Relaxed structures: C2/m Al2O3(100) on C2/m AlNbO4(001)

4 cells of Al2O3(100) on 3 of AlNbO4(001), with [02-1] along [1-30]; the film is strained by +4.3% and +0.4% in the plane and −2.0% along its normal. The learned potential PET-MAD placed the film on the substrate, for up to three pairs of terminations. DFT then relaxed up to 6 Å on each side of the interface, with the rest of the substrate held and the rest of the film rigid, and the same atoms of each slab alone.

The interface (82 Al, 18 Nb and 168 O atoms), relaxed in r2SCAN+rVV10:
268
Lattice="-5.6323 -6.0536 0 5.6323 -6.0536 0 0 0 53.76" pbc="T T F"
O -1.879 -10.065 7.317
O 1.876 -10.065 7.317
O -0.001 -4.011 7.317
O -3.755 -7.833 7.451
O 0 -7.834 7.451
O 3.755 -7.834 7.451
O -1.877 -6.278 7.574
O 1.878 -6.278 7.574
O 0 -0.225 7.574
Al -1.877 -8.267 7.698
Al 1.878 -8.267 7.698
Al 0.001 -2.213 7.698
Nb -3.755 -5.75 7.965
Nb -0.001 -5.75 7.965
Nb 3.754 -5.75 7.965
O -1.879 -8.369 9.488
O 1.876 -8.369 9.488
O -0.001 -2.315 9.488
O -3.756 -5.618 9.753
O -0.001 -5.618 9.753
O 3.754 -5.618 9.753
Nb -1.88 -8.224 11.271
Nb 1.875 -8.224 11.271
Nb -0.003 -2.171 11.271
O -3.756 -7.699 11.469
O -0.002 -7.699 11.469
O 3.753 -7.699 11.469
Al -3.755 -5.762 11.604
Al 0 -5.762 11.604
Al 3.755 -5.762 11.604
O -1.877 -6.107 11.827
O 1.878 -6.106 11.827
O 0.001 -0.053 11.827
O -1.879 -9.992 11.859
O 1.876 -9.992 11.859
O -0.001 -3.939 11.859
O -1.877 -8.058 13.553
O 1.877 -8.058 13.553
O -3.755 -5.881 13.585
O 0 -5.881 13.585
O 3.755 -5.881 13.585
O 0 -2.005 13.553
Al -1.877 -6.231 13.795
Al 1.877 -6.231 13.795
Al 0 -0.178 13.795
O 0 -10.35 13.963
O -1.877 -4.296 13.963
O 1.877 -4.296 13.963
Nb -1.877 -9.824 14.17
Nb 1.877 -9.824 14.17
Nb 0 -3.77 14.17
O -1.877 -6.386 15.621
O 1.877 -6.386 15.621
O 0 -0.332 15.621
O -1.877 -9.683 15.957
O 1.877 -9.683 15.957
O 0 -3.629 15.957
Nb -1.877 -6.245 17.409
Nb 1.877 -6.245 17.409
Nb 0 -0.191 17.409
O -3.755 -5.719 17.615
O 0 -5.719 17.615
O 3.755 -5.719 17.615
Al -1.877 -9.837 17.783
Al 1.877 -9.837 17.783
Al 0 -3.784 17.783
O 0 -10.188 17.994
O -1.877 -8.01 18.025
O 1.877 -8.01 18.025
O -1.877 -4.134 17.994
O 1.877 -4.134 17.994
O 0 -1.957 18.025
O -1.913 -9.923 19.7
O -1.866 -6.089 19.704
O 1.876 -6.072 19.706
O 0.032 -3.872 19.723
O 0.005 -0.035 19.711
O 1.876 -9.99 19.805
Al -0.043 -10.321 19.953
Al -1.846 -4.264 19.973
Al 1.88 -4.24 19.968
O 0.027 -8.421 20.091
O -1.889 -2.343 20.097
Nb 1.883 -7.845 20.312
O 1.895 -2.265 20.281
Nb -0.013 -1.793 20.345
Nb -1.833 -7.836 20.358
O -0.57 -10.553 21.735
O -1.552 -4.478 21.772
O 1.859 -4.376 21.815
O -1.479 -7.616 22.109
O 1.896 -7.587 22.088
O -0.238 -1.596 22.114
O -4.024 -4.52 22.896
Nb -2.321 -4.514 23.398
Nb -0.356 -10.626 23.493
Nb 2.011 -4.426 23.596
O 3.443 -5.879 23.785
Al -1.125 -7.7 23.929
Al 2.132 -7.414 23.874
O -2.099 -2.583 23.939
Al -0.486 -1.716 23.914
O -2.009 -9.352 23.954
O 0.432 -8.763 24.077
O 0.879 -6.038 24.108
O -5.234 -6.217 24.194
O -1.984 -6.168 24.186
O 0.702 -3.085 24.169
O 1.968 -7.555 25.815
O -3.638 -4.48 25.827
O -0.509 -10.559 25.9
O -0.639 -7.539 25.897
O 1.977 -4.513 25.92
O -0.608 -1.599 25.892
Al 0.699 -9.06 25.984
O -3.735 -7.575 26.049
Al -4.83 -6.057 25.994
Al 0.611 -5.969 25.981
O -0.552 -4.505 26.018
Al 0.715 -3.03 26.073
Al 3.495 -7.57 26.774
Al -2.174 -7.541 26.823
Al -2.129 -4.518 26.787
Al 3.551 -4.525 26.753
O -2.125 -9.082 27.708
O -2.171 -6.021 27.726
O 3.495 -6.046 27.676
O -2.19 -3.005 27.721
O 0.722 -9.047 27.837
O 0.724 -6.058 27.842
O -4.932 -6.016 27.853
O 0.71 -3.02 27.915
Al 0.685 -10.562 28.781
Al 0.686 -7.551 28.792
Al 0.681 -4.546 28.793
Al 0.689 -1.483 28.785
Al 3.598 -6.035 29.546
O -0.879 -10.574 29.582
Al -2.033 -9.07 29.553
O -0.882 -7.551 29.581
Al -2.039 -6.034 29.562
O -0.885 -4.532 29.591
Al -2.03 -3.008 29.558
O -0.883 -1.488 29.579
O -3.406 -7.546 29.712
O 2.221 -7.547 29.715
O -3.418 -4.518 29.717
O 2.226 -4.541 29.711
O -2.217 -9.06 31.442
O -2.217 -6.034 31.442
O 3.415 -6.034 31.442
O -2.217 -3.007 31.442
O 0.888 -9.07 31.588
Al -3.589 -7.557 31.61
Al 2.044 -7.557 31.61
O -4.744 -6.043 31.588
O 0.888 -6.043 31.588
Al -3.589 -4.53 31.61
Al 2.044 -4.53 31.61
O 0.888 -3.016 31.588
Al -0.685 -9.07 32.37
Al -0.685 -6.043 32.37
Al 4.947 -6.043 32.37
Al -0.685 -3.016 32.37
O -0.742 -10.582 33.295
O -0.742 -7.556 33.295
O -0.742 -4.529 33.295
O -0.742 -1.502 33.295
O -3.455 -7.549 33.455
O 2.177 -7.549 33.455
O -3.455 -4.522 33.455
O 2.177 -4.522 33.455
Al 2.119 -9.062 34.38
Al -3.513 -6.035 34.38
Al 2.119 -6.035 34.38
Al 2.119 -3.008 34.38
Al -0.609 -10.578 35.14
Al -0.61 -7.552 35.14
Al -0.61 -4.525 35.14
Al -0.609 -1.498 35.14
O 0.545 -9.064 35.161
O -5.087 -6.038 35.161
O 0.546 -6.038 35.161
O 0.545 -3.011 35.161
O -1.98 -9.069 35.307
O -1.98 -6.042 35.307
O 3.652 -6.042 35.307
O -1.98 -3.015 35.307
O -0.786 -10.574 37.029
O -0.786 -7.547 37.029
O -0.786 -4.52 37.029
O -0.786 -1.493 37.029
Al -2.158 -9.07 37.196
O -3.313 -7.556 37.175
O 2.319 -7.556 37.175
Al -2.158 -6.043 37.196
Al 3.474 -6.043 37.196
O -3.313 -4.529 37.175
O 2.319 -4.529 37.175
Al -2.158 -3.017 37.196
Al 0.746 -10.583 37.957
Al 0.746 -7.556 37.957
Al 0.746 -4.53 37.957
Al 0.746 -1.503 37.957
O 0.689 -9.069 38.882
O -4.943 -6.042 38.882
O 0.689 -6.042 38.882
O 0.689 -3.015 38.882
O -2.025 -9.063 39.042
O -2.025 -6.036 39.042
O 3.608 -6.036 39.042
O -2.024 -3.009 39.042
Al -2.082 -7.548 39.967
Al 3.55 -7.548 39.967
Al -2.083 -4.522 39.967
Al 3.55 -4.522 39.967
Al 0.821 -9.065 40.727
O -3.656 -7.551 40.748
O 1.976 -7.551 40.748
Al -4.811 -6.038 40.727
Al 0.821 -6.038 40.727
O -3.656 -4.524 40.748
O 1.976 -4.524 40.748
Al 0.821 -3.011 40.727
O -0.55 -10.582 40.894
O -0.549 -7.555 40.894
O -0.549 -4.528 40.894
O -0.549 -1.502 40.894
O 0.646 -9.064 42.611
O -4.986 -6.037 42.611
O 0.646 -6.037 42.611
O 0.646 -3.01 42.611
O -1.858 -9.065 42.733
O -1.858 -6.038 42.733
O 3.775 -6.038 42.733
O -1.858 -3.011 42.733
Al -0.715 -10.579 42.805
Al -0.715 -7.552 42.805
Al -0.715 -4.525 42.805
Al -0.715 -1.498 42.805
Al 2.197 -9.065 43.487
Al -3.435 -6.039 43.487
Al 2.197 -6.038 43.487
Al 2.197 -3.012 43.487
O -3.47 -7.552 44.392
O 2.162 -7.552 44.392
O -3.47 -4.525 44.392
O 2.162 -4.525 44.392
O -0.605 -10.582 44.676
O -0.605 -7.555 44.676
O -0.605 -4.529 44.676
O -0.605 -1.502 44.676
Al -0.626 -9.069 45.636
Al -0.626 -6.042 45.636
Al 5.007 -6.042 45.636
Al -0.626 -3.015 45.636
Al -3.452 -7.553 46.199
Al 2.18 -7.553 46.199
Al -3.452 -4.526 46.199
Al 2.18 -4.526 46.199
O -2.236 -9.068 46.421
O 0.973 -9.069 46.446
O -4.659 -6.042 46.446
O -2.236 -6.041 46.421
O 0.973 -6.042 46.446
O 3.397 -6.041 46.421
O -2.236 -3.014 46.421
O 0.973 -3.015 46.446

The strained slab of C2/m Al2O3(100) alone (64 Al and 96 O atoms), relaxed in r2SCAN+rVV10:
160
Lattice="-5.6323 -6.0536 0 5.6323 -6.0536 0 0 0 33.6" pbc="T T F"
O -0.534 -10.575 6.547
O -3.736 -7.548 6.522
O -0.534 -7.548 6.547
O 1.896 -7.548 6.523
O -3.736 -4.521 6.523
O -0.534 -4.521 6.546
O 1.897 -4.521 6.523
O -0.534 -1.494 6.547
Al 0.686 -9.061 6.764
Al -4.946 -6.034 6.764
Al 0.686 -6.034 6.765
Al 0.686 -3.008 6.765
Al -2.14 -7.548 7.334
Al 3.492 -7.548 7.334
Al -2.14 -4.521 7.334
Al 3.492 -4.521 7.334
O -2.16 -9.061 8.293
O -2.16 -6.035 8.293
O 3.473 -6.035 8.293
O -2.16 -3.008 8.293
O 0.708 -9.061 8.571
O -4.924 -6.034 8.571
O 0.708 -6.034 8.571
O 0.708 -3.008 8.571
Al 0.67 -10.574 9.477
Al 0.67 -7.548 9.477
Al 0.67 -4.521 9.477
Al 0.67 -1.494 9.477
O -0.908 -10.574 10.224
Al -2.05 -9.061 10.165
O -0.908 -7.547 10.224
Al -2.05 -6.034 10.165
Al 3.582 -6.034 10.165
O -0.908 -4.52 10.223
Al -2.05 -3.007 10.165
O -0.908 -1.494 10.223
O -3.409 -7.549 10.351
O 2.223 -7.549 10.352
O -3.409 -4.522 10.351
O 2.223 -4.522 10.352
O -2.215 -9.058 12.073
O -2.215 -6.032 12.073
O 3.417 -6.032 12.073
O -2.215 -3.005 12.073
O 0.891 -9.068 12.219
Al -3.586 -7.555 12.24
Al 2.046 -7.555 12.24
O -4.742 -6.041 12.219
O 0.891 -6.041 12.219
Al -3.586 -4.528 12.24
Al 2.046 -4.528 12.24
O 0.891 -3.014 12.219
Al -0.683 -9.068 13.001
Al -0.683 -6.041 13.001
Al 4.949 -6.041 13.001
Al -0.683 -3.014 13.001
O -0.74 -10.58 13.926
O -0.74 -7.554 13.926
O -0.74 -4.527 13.926
O -0.74 -1.5 13.926
O -3.453 -7.547 14.086
O 2.179 -7.547 14.086
O -3.453 -4.52 14.086
O 2.179 -4.52 14.086
Al 2.121 -9.06 15.011
Al -3.511 -6.033 15.011
Al 2.121 -6.033 15.011
Al 2.121 -3.006 15.011
Al -0.607 -10.576 15.771
O 0.548 -9.062 15.792
Al -0.607 -7.55 15.771
O -5.085 -6.036 15.792
O 0.548 -6.036 15.792
Al -0.607 -4.523 15.771
O 0.548 -3.009 15.792
Al -0.607 -1.496 15.771
O -1.978 -9.067 15.938
O -1.978 -6.04 15.938
O 3.654 -6.04 15.938
O -1.978 -3.013 15.938
O -0.784 -10.572 17.66
O -0.784 -7.545 17.66
O -0.784 -4.518 17.66
O -0.784 -1.491 17.66
Al -2.156 -9.068 17.827
O -3.311 -7.554 17.806
O 2.322 -7.554 17.806
Al -2.156 -6.041 17.827
Al 3.477 -6.041 17.827
O -3.311 -4.527 17.806
O 2.322 -4.527 17.806
Al -2.156 -3.014 17.827
Al 0.748 -10.581 18.588
Al 0.748 -7.554 18.588
Al 0.748 -4.528 18.588
Al 0.748 -1.501 18.588
O 0.691 -9.067 19.513
O -4.941 -6.04 19.513
O 0.691 -6.04 19.513
O 0.691 -3.013 19.513
O -2.022 -9.061 19.673
O -2.022 -6.034 19.673
O 3.61 -6.034 19.673
O -2.022 -3.007 19.673
Al -2.08 -7.546 20.598
Al 3.552 -7.546 20.598
Al -2.08 -4.52 20.598
Al 3.552 -4.52 20.598
Al 0.824 -9.063 21.358
O -3.654 -7.549 21.378
O 1.979 -7.549 21.378
Al -4.809 -6.036 21.358
Al 0.824 -6.036 21.358
O -3.654 -4.522 21.378
O 1.979 -4.522 21.378
Al 0.824 -3.009 21.358
O -0.547 -10.58 21.525
O -0.547 -7.553 21.525
O -0.547 -4.526 21.525
O -0.547 -1.5 21.525
O 0.648 -9.062 23.241
O -4.984 -6.035 23.241
O 0.648 -6.035 23.241
O 0.648 -3.008 23.241
Al -0.713 -10.576 23.436
O -1.856 -9.063 23.364
Al -0.713 -7.55 23.436
O -1.856 -6.036 23.364
O 3.777 -6.036 23.364
Al -0.713 -4.523 23.436
O -1.856 -3.009 23.364
Al -0.713 -1.496 23.436
Al 2.199 -9.063 24.118
Al -3.433 -6.037 24.118
Al 2.199 -6.037 24.118
Al 2.199 -3.01 24.118
O -3.468 -7.55 25.023
O 2.164 -7.55 25.023
O -3.468 -4.523 25.023
O 2.164 -4.523 25.023
O -0.603 -10.58 25.307
O -0.603 -7.553 25.307
O -0.602 -4.527 25.307
O -0.602 -1.5 25.307
Al -0.624 -9.067 26.267
Al -0.624 -6.04 26.267
Al 5.009 -6.04 26.267
Al -0.623 -3.013 26.267
Al -3.45 -7.551 26.83
Al 2.182 -7.551 26.83
Al -3.45 -4.524 26.83
Al 2.182 -4.524 26.83
O -2.233 -9.066 27.052
O 0.975 -9.066 27.076
O -4.657 -6.04 27.076
O -2.233 -6.039 27.052
O 0.975 -6.04 27.076
O 3.399 -6.039 27.052
O -2.233 -3.012 27.052
O 0.975 -3.013 27.076
